Relaxed structures: amorphous P0.6Al0.4O2.1 on 4H-SiC

The learned potential PET-MAD made the insulator by melting and quenching. DFT then relaxed each cell, the stacks only partly.

A periodic stack with two interfaces, and hydrogen caps where the channel is cut (Al14C120H24O83P20Si120), relaxed in r2SCAN:
381
Lattice="9.2284 5.328 0 -9.2284 5.328 0 0 0 45.7343" pbc="T T T"
Si -1.571 2.602 0.02
Si 0.02 10.635 0.044
Si -4.588 2.681 0.079
Si 0.039 5.341 0.05
Si 6.099 5.359 0.095
Si 1.554 7.968 0.084
C -3.038 7.11 0.537
C -0.003 1.764 0.599
C -7.651 4.428 0.607
C -1.499 4.409 0.558
C 1.552 4.429 0.637
C 4.583 4.409 0.561
C -4.543 4.463 0.581
C -6.153 7.093 0.616
C -3.085 1.782 0.734
C 7.67 4.485 0.657
C -0.013 7.12 0.66
C 3.107 7.105 0.656
Si -0.002 1.774 2.509
Si -7.678 4.439 2.508
Si -1.534 4.433 2.496
Si 1.545 4.435 2.519
Si 4.6 4.428 2.493
Si 7.684 4.448 2.531
Si -4.596 4.45 2.491
Si -6.151 7.101 2.492
Si -3.07 7.1 2.47
Si -0.008 7.108 2.529
Si 3.085 7.102 2.534
Si -3.076 1.778 2.568
C -1.538 0.888 3.142
C 1.538 0.888 3.142
C -6.152 3.552 3.142
C -3.076 3.552 3.142
C 0 3.552 3.142
C 3.076 3.552 3.142
C 6.152 3.552 3.142
C -4.614 6.216 3.142
C -1.538 6.216 3.142
C 1.538 6.216 3.142
C 4.614 6.216 3.142
C 0 8.88 3.142
Si -1.538 0.888 5.036
Si 1.538 0.888 5.036
Si -6.152 3.552 5.036
Si -3.076 3.552 5.036
Si 0 3.552 5.036
Si 3.076 3.552 5.036
Si 6.152 3.552 5.036
Si -4.614 6.216 5.036
Si -1.538 6.216 5.036
Si 1.538 6.216 5.036
Si 4.614 6.216 5.036
Si 0 8.88 5.036
C -3.076 1.776 5.666
C 0 1.776 5.666
C 3.076 1.776 5.666
C -7.69 4.44 5.666
C -4.614 4.44 5.666
C -1.538 4.44 5.666
C 1.538 4.44 5.666
C 4.614 4.44 5.666
C 7.69 4.44 5.666
C -3.076 7.104 5.666
C 0 7.104 5.666
C 3.076 7.104 5.666
Si -3.076 1.776 7.554
Si 0 1.776 7.554
Si 3.076 1.776 7.554
Si -7.69 4.44 7.554
Si -4.614 4.44 7.554
Si -1.538 4.44 7.554
Si 1.538 4.44 7.554
Si 4.614 4.44 7.554
Si 7.69 4.44 7.554
Si -3.076 7.104 7.554
Si 0 7.104 7.554
Si 3.076 7.104 7.554
C 0 0 8.178
C -4.614 2.664 8.178
C -1.538 2.664 8.178
C 1.538 2.664 8.178
C 4.614 2.664 8.178
C -6.152 5.328 8.178
C -3.076 5.328 8.178
C 0 5.328 8.178
C 3.076 5.328 8.178
C 6.152 5.328 8.178
C -1.538 7.992 8.178
C 1.538 7.992 8.178
Si 0 0 10.071
Si -4.614 2.664 10.071
Si -1.538 2.664 10.071
Si 1.538 2.664 10.071
Si 4.614 2.664 10.071
Si -6.152 5.328 10.071
Si -3.076 5.328 10.071
Si 0 5.328 10.071
Si 3.076 5.328 10.071
Si 6.152 5.328 10.071
Si -1.538 7.992 10.071
Si 1.538 7.992 10.071
C -3.076 1.776 10.702
C 0 1.776 10.702
C 3.076 1.776 10.702
C -7.69 4.44 10.702
C -4.614 4.44 10.702
C -1.538 4.44 10.702
C 1.538 4.44 10.702
C 4.614 4.44 10.702
C 7.69 4.44 10.702
C -3.076 7.104 10.702
C 0 7.104 10.702
C 3.076 7.104 10.702
H -3.076 1.776 11.772
H 0 1.776 11.772
H 3.076 1.776 11.772
H -7.69 4.44 11.772
H -4.614 4.44 11.772
H -1.538 4.44 11.772
H 1.538 4.44 11.772
H 4.614 4.44 11.772
H 7.69 4.44 11.772
H -3.076 7.104 11.772
H 0 7.104 11.772
H 3.076 7.104 11.772
H -3.076 1.776 15.632
H 0 1.776 15.632
H 3.076 1.776 15.632
H -7.69 4.44 15.632
H -4.614 4.44 15.632
H -1.538 4.44 15.632
H 1.538 4.44 15.632
H 4.614 4.44 15.632
H 7.69 4.44 15.632
H -3.076 7.104 15.632
H 0 7.104 15.632
H 3.076 7.104 15.632
C -3.076 1.776 16.702
C 0 1.776 16.702
C 3.076 1.776 16.702
C -7.69 4.44 16.702
C -4.614 4.44 16.702
C -1.538 4.44 16.702
C 1.538 4.44 16.702
C 4.614 4.44 16.702
C 7.69 4.44 16.702
C -3.076 7.104 16.702
C 0 7.104 16.702
C 3.076 7.104 16.702
Si 0 0 17.333
Si -4.614 2.664 17.333
Si -1.538 2.664 17.333
Si 1.538 2.664 17.333
Si 4.614 2.664 17.333
Si -6.152 5.328 17.333
Si -3.076 5.328 17.333
Si 0 5.328 17.333
Si 3.076 5.328 17.333
Si 6.152 5.328 17.333
Si -1.538 7.992 17.333
Si 1.538 7.992 17.333
C 0 0 19.227
C -4.614 2.664 19.227
C -1.538 2.664 19.227
C 1.538 2.664 19.227
C 4.614 2.664 19.227
C -6.152 5.328 19.227
C -3.076 5.328 19.227
C 0 5.328 19.227
C 3.076 5.328 19.227
C 6.152 5.328 19.227
C -1.538 7.992 19.227
C 1.538 7.992 19.227
Si -3.076 1.776 19.85
Si 0 1.776 19.85
Si 3.076 1.776 19.85
Si -7.69 4.44 19.85
Si -4.614 4.44 19.85
Si -1.538 4.44 19.85
Si 1.538 4.44 19.85
Si 4.614 4.44 19.85
Si 7.69 4.44 19.85
Si -3.076 7.104 19.85
Si 0 7.104 19.85
Si 3.076 7.104 19.85
C -3.076 1.776 21.738
C 0 1.776 21.738
C 3.076 1.776 21.738
C -7.69 4.44 21.738
C -4.614 4.44 21.738
C -1.538 4.44 21.738
C 1.538 4.44 21.738
C 4.614 4.44 21.738
C 7.69 4.44 21.738
C -3.076 7.104 21.738
C 0 7.104 21.738
C 3.076 7.104 21.738
Si -1.538 0.888 22.369
Si 1.538 0.888 22.369
Si -6.152 3.552 22.369
Si -3.076 3.552 22.369
Si 0 3.552 22.369
Si 3.076 3.552 22.369
Si 6.152 3.552 22.369
Si -4.614 6.216 22.369
Si -1.538 6.216 22.369
Si 1.538 6.216 22.369
Si 4.614 6.216 22.369
Si 0 8.88 22.369
C -1.538 0.888 24.262
C 1.538 0.888 24.262
C -6.152 3.552 24.262
C -3.076 3.552 24.262
C 0 3.552 24.262
C 3.076 3.552 24.262
C 6.152 3.552 24.262
C -4.614 6.216 24.262
C -1.538 6.216 24.262
C 1.538 6.216 24.262
C 4.614 6.216 24.262
C 0 8.88 24.262
Si 0.002 7.108 24.823
Si 0.001 1.777 24.867
Si 3.076 1.788 24.918
Si -4.644 4.441 24.909
Si -1.557 4.434 24.902
Si 4.617 4.426 24.918
Si 7.672 4.437 24.891
Si 1.551 4.452 24.88
Si -3.074 7.097 24.908
Si 3.088 7.107 24.912
Si 6.154 7.099 24.924
Si 1.538 9.758 24.876
C -0.005 7.114 26.647
C 0.014 1.776 26.739
C -3.064 1.774 26.84
C 3.055 1.819 26.849
C -1.597 4.423 26.843
C 4.62 4.392 26.775
C 7.639 4.434 26.778
C -4.732 4.451 26.818
C 1.542 4.498 26.753
C -3.063 7.067 26.824
C 3.104 7.12 26.825
C 1.491 9.737 26.768
Si 9.171 5.309 27.289
Si -0.025 5.363 27.251
Si 1.523 7.94 27.329
Si -1.511 7.988 27.339
Si -1.501 2.628 27.414
Si 1.505 2.755 27.357
Si -3.207 5.299 27.443
Si -4.584 2.675 27.467
Si 3.152 5.33 27.484
Si 6.094 5.302 27.534
Si -6.322 5.395 27.466
Si -4.575 7.975 27.507
O 9.132 5.302 28.924
O -0.113 5.632 28.882
O 1.246 3.079 28.981
O 3.415 5.405 29.027
O 1.312 7.715 28.999
O -1.159 7.908 28.977
O -1.195 2.602 29.079
O -4.285 2.809 29.137
O -3.699 5.153 29.062
O 6.008 5.292 29.106
O -6.87 5.647 29.073
O -4.383 7.734 29.087
P 0.014 7.052 29.564
P 0.074 2.855 29.979
P -8.176 5.451 29.972
P -4.006 4.017 30.118
Al 4.681 5.001 30.415
O 0.574 1.52 30.669
P -3.955 7.468 30.715
O -2.63 6.647 30.819
O -5.377 4.073 30.891
O 1.079 9.707 30.934
O -0.219 3.925 30.966
O -2.807 4.009 31.016
O -0.066 6.737 31.004
O 5.617 3.566 31.062
O -5.091 6.753 31.307
O 3.241 4.658 31.369
Al -1.494 5.412 31.421
O 5.512 6.217 31.701
O 2.925 7.387 32.104
P -5.852 3.474 32.383
Al 2.867 5.675 32.614
O -4.552 3.578 33.103
O -6.948 4.208 33.124
O -1.092 5.654 33.129
P 5.716 5.987 33.184
O 6.499 4.704 33.55
O 1.391 5.505 33.534
O 4.259 5.429 33.817
O -3.118 1.831 34.037
P 0.079 6.096 34.002
O 0.166 7.599 34.212
Al 1.09 9.167 34.437
Al 5.239 4.049 34.61
Al -3.801 3.541 34.696
O -4.434 7.75 34.825
O -8.912 5.242 34.992
O -4.496 5.26 34.952
O -2.142 3.964 35.056
O 0.153 2.883 35.256
O -0.183 5.401 35.435
O -6.557 6.654 35.512
P -5.029 6.517 35.571
Al 0.931 1.319 35.724
P -0.816 3.953 35.741
O 2.143 8.66 35.782
O 5.723 4.768 36.138
O -4.646 2.874 36.151
O 2.916 6.359 36.374
P 3.159 7.859 36.531
O -2.039 1.247 37.137
O -4.602 6.546 37.056
O -1.002 3.865 37.261
O 3.39 3.64 37.4
P 6.241 5.433 37.368
O 0.56 1.513 37.544
Al 3.355 5.264 37.667
O 2.962 8.19 38.094
Al -1.109 2.356 38.186
O 6.98 4.331 38.225
O 5.026 5.929 38.214
Al 3.996 2.31 38.263
O 2.375 5.872 38.974
P 1.1 1.394 39.059
O 2.589 1.673 39.121
O -3.847 8.021 39.329
P 2.598 7.315 39.409
O 0.19 2.703 39.523
P -2.734 9.016 39.639
O -2.212 2.205 39.718
O -8.639 5.528 39.728
O 1.315 7.88 39.955
O -1.491 8.356 40.163
Al 5.541 6.622 40.268
O 3.885 7.376 40.256
O 5.908 4.874 40.398
Al -1.013 2.812 40.958
Al -0.068 7.626 41.134
O -1.94 4.16 41.762
O 1.608 4.026 42.009
O -3.864 5.854 41.995
O -1.398 6.545 41.991
O 2.558 1.68 42.103
O 0.044 2.074 42.144
O 1.282 6.522 42.05
O 5.877 7.088 42.054
O 0.234 8.903 42.282
P -2.413 5.495 42.362
P 1.436 2.653 42.501
O 7.417 5.024 42.475
Al -5.245 6.488 42.962
P -0.786 9.579 43.151
P 1.479 6.264 43.485
P 5.993 7.046 43.528
O -2.564 5.331 43.974
O 2.768 5.538 44.05
O -4.656 7.778 44.029
O -1.911 2.353 44.105
O -4.395 2.584 44.145
O 1.446 2.631 44.114
O -5.904 5.308 44.086
O 0.264 5.507 44.139
O -1.385 8.399 44.11
O 5.811 5.656 44.209
O 1.563 7.673 44.196
O 0.037 10.489 44.159
Si -2.973 5.342 45.601
Si -4.622 7.941 45.622
Si 1.543 2.646 45.721
Si -6.097 5.326 45.668
Si 3.051 5.342 45.719
Si -1.514 8.071 45.716

A periodic stack with two interfaces, and hydrogen caps where the channel is cut (Al14C120H24O83P20Si120), relaxed in r2SCAN:
381
Lattice="9.2284 5.328 0 -9.2284 5.328 0 0 0 46.5923" pbc="T T T"
Si -0.016 0.03 0.001
Si 1.498 2.615 0.046
Si -0.024 5.323 0.034
Si 3.075 5.368 0.012
Si -1.551 7.946 0.015
Si 1.572 7.988 0.028
Si -1.515 2.631 0.051
Si -3.062 5.329 0.068
Si 4.598 7.984 0.089
C 1.529 4.437 0.547
C -1.555 9.745 0.532
C -4.608 4.443 0.608
C 4.578 4.405 0.565
C -3.09 7.102 0.644
C 0.016 7.103 0.62
C 6.148 7.067 0.566
C 1.52 9.764 0.581
C -0.016 1.759 0.729
C 3.042 1.769 0.652
C -1.538 4.415 0.656
C 3.072 7.106 0.721
Si 3.07 1.775 2.512
Si -7.694 4.442 2.497
Si -4.612 4.445 2.514
Si -1.537 4.433 2.535
Si 1.539 4.438 2.501
Si 4.607 4.43 2.481
Si -3.083 7.107 2.518
Si 0.005 7.106 2.52
Si 6.153 7.091 2.498
Si -1.544 9.762 2.483
Si 0.001 1.77 2.558
Si 3.075 7.103 2.559
C -1.538 0.888 3.142
C 1.538 0.888 3.142
C -6.152 3.552 3.142
C -3.076 3.552 3.142
C 0 3.552 3.142
C 3.076 3.552 3.142
C 6.152 3.552 3.142
C -4.614 6.216 3.142
C -1.538 6.216 3.142
C 1.538 6.216 3.142
C 4.614 6.216 3.142
C 0 8.88 3.142
Si -1.538 0.888 5.036
Si 1.538 0.888 5.036
Si -6.152 3.552 5.036
Si -3.076 3.552 5.036
Si 0 3.552 5.036
Si 3.076 3.552 5.036
Si 6.152 3.552 5.036
Si -4.614 6.216 5.036
Si -1.538 6.216 5.036
Si 1.538 6.216 5.036
Si 4.614 6.216 5.036
Si 0 8.88 5.036
C -3.076 1.776 5.666
C 0 1.776 5.666
C 3.076 1.776 5.666
C -7.69 4.44 5.666
C -4.614 4.44 5.666
C -1.538 4.44 5.666
C 1.538 4.44 5.666
C 4.614 4.44 5.666
C 7.69 4.44 5.666
C -3.076 7.104 5.666
C 0 7.104 5.666
C 3.076 7.104 5.666
Si -3.076 1.776 7.554
Si 0 1.776 7.554
Si 3.076 1.776 7.554
Si -7.69 4.44 7.554
Si -4.614 4.44 7.554
Si -1.538 4.44 7.554
Si 1.538 4.44 7.554
Si 4.614 4.44 7.554
Si 7.69 4.44 7.554
Si -3.076 7.104 7.554
Si 0 7.104 7.554
Si 3.076 7.104 7.554
C 0 0 8.178
C -4.614 2.664 8.178
C -1.538 2.664 8.178
C 1.538 2.664 8.178
C 4.614 2.664 8.178
C -6.152 5.328 8.178
C -3.076 5.328 8.178
C 0 5.328 8.178
C 3.076 5.328 8.178
C 6.152 5.328 8.178
C -1.538 7.992 8.178
C 1.538 7.992 8.178
Si 0 0 10.071
Si -4.614 2.664 10.071
Si -1.538 2.664 10.071
Si 1.538 2.664 10.071
Si 4.614 2.664 10.071
Si -6.152 5.328 10.071
Si -3.076 5.328 10.071
Si 0 5.328 10.071
Si 3.076 5.328 10.071
Si 6.152 5.328 10.071
Si -1.538 7.992 10.071
Si 1.538 7.992 10.071
C -3.076 1.776 10.702
C 0 1.776 10.702
C 3.076 1.776 10.702
C -7.69 4.44 10.702
C -4.614 4.44 10.702
C -1.538 4.44 10.702
C 1.538 4.44 10.702
C 4.614 4.44 10.702
C 7.69 4.44 10.702
C -3.076 7.104 10.702
C 0 7.104 10.702
C 3.076 7.104 10.702
H -3.076 1.776 11.772
H 0 1.776 11.772
H 3.076 1.776 11.772
H -7.69 4.44 11.772
H -4.614 4.44 11.772
H -1.538 4.44 11.772
H 1.538 4.44 11.772
H 4.614 4.44 11.772
H 7.69 4.44 11.772
H -3.076 7.104 11.772
H 0 7.104 11.772
H 3.076 7.104 11.772
H -3.076 1.776 15.632
H 0 1.776 15.632
H 3.076 1.776 15.632
H -7.69 4.44 15.632
H -4.614 4.44 15.632
H -1.538 4.44 15.632
H 1.538 4.44 15.632
H 4.614 4.44 15.632
H 7.69 4.44 15.632
H -3.076 7.104 15.632
H 0 7.104 15.632
H 3.076 7.104 15.632
C -3.076 1.776 16.702
C 0 1.776 16.702
C 3.076 1.776 16.702
C -7.69 4.44 16.702
C -4.614 4.44 16.702
C -1.538 4.44 16.702
C 1.538 4.44 16.702
C 4.614 4.44 16.702
C 7.69 4.44 16.702
C -3.076 7.104 16.702
C 0 7.104 16.702
C 3.076 7.104 16.702
Si 0 0 17.333
Si -4.614 2.664 17.333
Si -1.538 2.664 17.333
Si 1.538 2.664 17.333
Si 4.614 2.664 17.333
Si -6.152 5.328 17.333
Si -3.076 5.328 17.333
Si 0 5.328 17.333
Si 3.076 5.328 17.333
Si 6.152 5.328 17.333
Si -1.538 7.992 17.333
Si 1.538 7.992 17.333
C 0 0 19.227
C -4.614 2.664 19.227
C -1.538 2.664 19.227
C 1.538 2.664 19.227
C 4.614 2.664 19.227
C -6.152 5.328 19.227
C -3.076 5.328 19.227
C 0 5.328 19.227
C 3.076 5.328 19.227
C 6.152 5.328 19.227
C -1.538 7.992 19.227
C 1.538 7.992 19.227
Si -3.076 1.776 19.85
Si 0 1.776 19.85
Si 3.076 1.776 19.85
Si -7.69 4.44 19.85
Si -4.614 4.44 19.85
Si -1.538 4.44 19.85
Si 1.538 4.44 19.85
Si 4.614 4.44 19.85
Si 7.69 4.44 19.85
Si -3.076 7.104 19.85
Si 0 7.104 19.85
Si 3.076 7.104 19.85
C -3.076 1.776 21.738
C 0 1.776 21.738
C 3.076 1.776 21.738
C -7.69 4.44 21.738
C -4.614 4.44 21.738
C -1.538 4.44 21.738
C 1.538 4.44 21.738
C 4.614 4.44 21.738
C 7.69 4.44 21.738
C -3.076 7.104 21.738
C 0 7.104 21.738
C 3.076 7.104 21.738
Si -1.538 0.888 22.369
Si 1.538 0.888 22.369
Si -6.152 3.552 22.369
Si -3.076 3.552 22.369
Si 0 3.552 22.369
Si 3.076 3.552 22.369
Si 6.152 3.552 22.369
Si -4.614 6.216 22.369
Si -1.538 6.216 22.369
Si 1.538 6.216 22.369
Si 4.614 6.216 22.369
Si 0 8.88 22.369
C -1.538 0.888 24.262
C 1.538 0.888 24.262
C -6.152 3.552 24.262
C -3.076 3.552 24.262
C 0 3.552 24.262
C 3.076 3.552 24.262
C 6.152 3.552 24.262
C -4.614 6.216 24.262
C -1.538 6.216 24.262
C 1.538 6.216 24.262
C 4.614 6.216 24.262
C 0 8.88 24.262
Si -1.535 4.442 24.839
Si 0.001 1.777 24.865
Si 3.076 1.782 24.875
Si -7.691 4.442 24.893
Si -4.611 4.443 24.897
Si 1.538 4.441 24.884
Si 4.619 4.431 24.92
Si 7.695 4.443 24.903
Si -3.078 7.108 24.919
Si -0.004 7.11 24.918
Si 3.074 7.097 24.925
Si 6.145 7.103 24.887
C -0.003 1.799 26.726
C 3.072 1.797 26.72
C -1.527 4.447 26.691
C -3.1 1.796 26.784
C 4.636 4.427 26.81
C -7.68 4.454 26.768
C -4.598 4.452 26.815
C 1.528 4.453 26.758
C 7.711 4.47 26.765
C -3.071 7.104 26.851
C -0.015 7.119 26.863
C 3.063 7.092 26.868
Si -1.536 2.664 27.267
Si -3.028 5.318 27.348
Si 0.001 5.314 27.341
Si 0.016 0.047 27.411
Si -4.631 2.675 27.418
Si 1.535 2.673 27.352
Si 6.175 5.344 27.428
Si -6.157 5.376 27.382
Si 1.525 8.036 27.419
Si 3.082 5.262 27.48
Si -4.642 7.97 27.465
Si -1.557 8.068 27.502
O -1.551 2.902 28.94
O 0.121 0.235 28.996
O 1.574 2.648 28.978
O 3.023 4.956 29.044
O -0.235 5.082 29.039
O 6.295 5.447 29.018
O -6.15 5.49 28.986
O -4.675 2.73 29.086
O -2.729 5.123 29.073
O -4.807 7.817 29.105
O 1.441 8.165 29.074
O -1.639 8.27 29.097
P -1.476 4.311 29.559
Al 2.957 3.445 30.023
Al 1.305 1.041 30.115
Al 7.095 4.344 30.083
Al -5.099 6.232 30.321
P -4.876 3.069 30.58
P 1.506 8.532 30.575
O 2.768 1.818 30.931
O -4.739 4.527 30.869
O -7.671 4.657 30.934
O 2.908 7.883 30.992
O 0.167 2.098 31.063
O 5.672 3.814 31.095
O -1.438 4.111 31.072
O 0.442 7.757 31.325
O 5.305 7.573 31.381
O 8.051 4.671 31.468
O 3.008 4.46 31.554
O -3.855 6.735 31.609
P -0.608 2.916 32.027
P -3.65 8.108 32.178
Al -0.658 8.706 32.397
O -1.685 2.069 32.652
O 0.176 3.829 32.912
P 3.557 4.601 32.953
Al 5.829 6.989 32.953
O 4.605 5.714 33.116
O -2.38 8.107 33.135
O 4.449 3.227 33.188
O 0.222 8.559 33.878
O 2.529 4.644 34.031
O -3.437 2.736 34.346
Al 0.788 4.256 34.627
O 0.466 6.141 34.645
O 1.506 2.362 34.793
O 6.834 5.031 34.762
P 0.101 7.54 35.027
Al -2.668 8.589 35.047
O -1.082 3.585 35.098
O -0.371 0.86 35.282
P -2.445 3.107 35.462
O -1.314 7.615 35.577
P 1.015 1.361 35.762
O -7.409 5.367 35.809
P 7.52 5.671 35.989
O 5.274 3.125 36.093
O 1.065 8.165 36.112
O -2.366 1.728 36.322
O -5.875 3.631 36.367
O -3.13 4.023 36.444
O 1.083 4.382 36.465
P 1.937 9.337 36.755
O 7.724 4.802 37.136
O 0.897 1.983 37.213
Al -4.515 3.715 37.453
O 3.027 3.231 37.619
P 1.546 3.463 37.552
Al 4.78 3.481 37.673
O 1.593 9.622 38.133
O 4.652 7.526 38.241
O -4.428 5.138 38.408
O 5.019 5.077 38.403
O -3.981 7.557 38.828
O 1.068 3.857 38.955
P 4.397 6.293 39.094
O 2.869 6.031 39.216
P -4.148 6.203 39.433
Al 2.224 4.651 40.053
O -2.952 5.865 40.316
O -5.461 6.174 40.364
O 4.961 6.557 40.481
O 3.659 3.684 40.642
O -5.286 3.783 41.145
P -5.605 5.169 41.605
Al 5.105 7.698 41.841
O 1.983 4.784 41.853
Al -2.81 5.175 41.923
O -2.856 3.52 42.067
P 3.237 3.898 42.106
O -6.783 5.494 42.446
O -4.429 5.752 42.587
O 6.758 3.999 42.738
O -0.044 1.854 42.858
O 2.926 2.643 42.854
O -1.602 6.076 42.903
O 5.926 6.483 42.925
O 3.338 7.309 42.903
O 4.31 4.655 42.958
P 5.865 5.022 43.255
Al -5.681 6.585 43.753
P -0.051 1.8 44.292
P -1.54 6.155 44.384
P 3.139 7.209 44.354
O 5.944 5.067 44.884
O -4.732 7.648 44.929
O -1.521 7.606 44.947
O -0.084 0.344 44.966
O 1.236 2.473 45.004
O -1.271 2.555 45.01
O -6.146 5.398 44.97
O -2.779 5.419 45.001
O -0.262 5.453 44.956
O 3.042 5.747 44.965
O 1.839 7.886 44.951
O 4.372 7.899 45.045
Si -6.163 5.345 46.549
Si 6.098 5.265 46.478
Si -4.664 7.92 46.496
